Relaxed crystal structures

SrPt3As (P4mm), relaxed in r2SCAN:
{"group": "P4mm", "cell": {"a": 4.168, "c": 5.582}, "sites": [["Sr", "1a", 0, 0, 0], ["Pt", "1b", 0.5, 0.5, 0.15], ["Pt", "2c", 0.5, 0, 0.4866], ["As", "1b", 0.5, 0.5, 0.7271]]}

SrPt3Si (P4mm), relaxed in r2SCAN:
{"group": "P4mm", "cell": {"a": 4.16, "c": 5.417}, "sites": [["Sr", "1a", 0, 0, 0], ["Pt", "1b", 0.5, 0.5, 0.1374], ["Pt", "2c", 0.5, 0, 0.4968], ["Si", "1b", 0.5, 0.5, 0.7151]]}

SrPt3B (P4mm), relaxed in r2SCAN:
{"group": "P4mm", "cell": {"a": 4.066, "c": 5.017}, "sites": [["Sr", "1a", 0, 0, 0], ["Pt", "1b", 0.5, 0.5, 0.1107], ["Pt", "2c", 0.5, 0, 0.5125], ["B", "1b", 0.5, 0.5, 0.6949]]}

SrPd3As (P4mm), relaxed in r2SCAN:
{"group": "P4mm", "cell": {"a": 4.467, "c": 5.037}, "sites": [["Sr", "1a", 0, 0, 0], ["Pd", "1b", 0.5, 0.5, 0.1635], ["Pd", "2c", 0.5, 0, 0.4934], ["As", "1b", 0.5, 0.5, 0.6923]]}

SrPt3Sb (P4mm), relaxed in r2SCAN:
{"group": "P4mm", "cell": {"a": 4.246, "c": 5.905}, "sites": [["Sr", "1a", 0, 0, 0], ["Pt", "1b", 0.5, 0.5, 0.1199], ["Pt", "2c", 0.5, 0, 0.4307], ["Sb", "1b", 0.5, 0.5, 0.6904]]}

SrPt3Sb (P4mm), relaxed in PBE:
{"group": "P4mm", "cell": {"a": 4.275, "c": 5.948}, "sites": [["Sr", "1a", 0, 0, 0], ["Pt", "1b", 0.5, 0.5, 0.1224], ["Pt", "2c", 0.5, 0, 0.4302], ["Sb", "1b", 0.5, 0.5, 0.6916]]}

SrPd3B (Pm-3m), relaxed in PBE:
{"group": "Pm-3m", "cell": {"a": 4.387}, "sites": [["Sr", "1a", 0, 0, 0], ["Pd", "3c", 0, 0.5, 0.5], ["B", "1b", 0.5, 0.5, 0.5]]}

SrPd3Be (Pm-3m), relaxed in r2SCAN:
{"group": "Pm-3m", "cell": {"a": 4.42}, "sites": [["Sr", "1a", 0, 0, 0], ["Pd", "3c", 0, 0.5, 0.5], ["Be", "1b", 0.5, 0.5, 0.5]]}

SrPt3Sb (I4mm), relaxed in r2SCAN:
{"group": "I4mm", "cell": {"a": 4.271, "c": 11.585}, "sites": [["Sr", "2a", 0, 0, 0], ["Sb", "2a", 0, 0, 0.6417], ["Pt", "2a", 0, 0, 0.4231], ["Pt", "4b", 0, 0.5, 0.2717]]}

SrRuSi3 (I4mm), relaxed in PBE:
{"group": "I4mm", "cell": {"a": 4.255, "c": 10.151}, "sites": [["Sr", "2a", 0, 0, 0], ["Ru", "2a", 0, 0, 0.6499], ["Si", "2a", 0, 0, 0.4097], ["Si", "4b", 0, 0.5, 0.2587]]}

SrPd3Sb (P4mm), relaxed in r2SCAN:
{"group": "P4mm", "cell": {"a": 4.458, "c": 5.513}, "sites": [["Sr", "1a", 0, 0, 0], ["Pd", "1b", 0.5, 0.5, 0.1538], ["Pd", "2c", 0.5, 0, 0.4522], ["Sb", "1b", 0.5, 0.5, 0.6935]]}

SrAu3Be (P4mm), relaxed in PBE:
{"group": "P4mm", "cell": {"a": 4.467, "c": 5.112}, "sites": [["Sr", "1a", 0, 0, 0], ["Au", "1b", 0.5, 0.5, 0.1481], ["Au", "2c", 0.5, 0, 0.5192], ["Be", "1b", 0.5, 0.5, 0.6975]]}

SrRh3As (P4mm), relaxed in PBE:
{"group": "P4mm", "cell": {"a": 4.198, "c": 5.317}, "sites": [["Sr", "1a", 0, 0, 0], ["Rh", "1b", 0.5, 0.5, 0.1767], ["Rh", "2c", 0.5, 0, 0.4899], ["As", "1b", 0.5, 0.5, 0.7318]]}
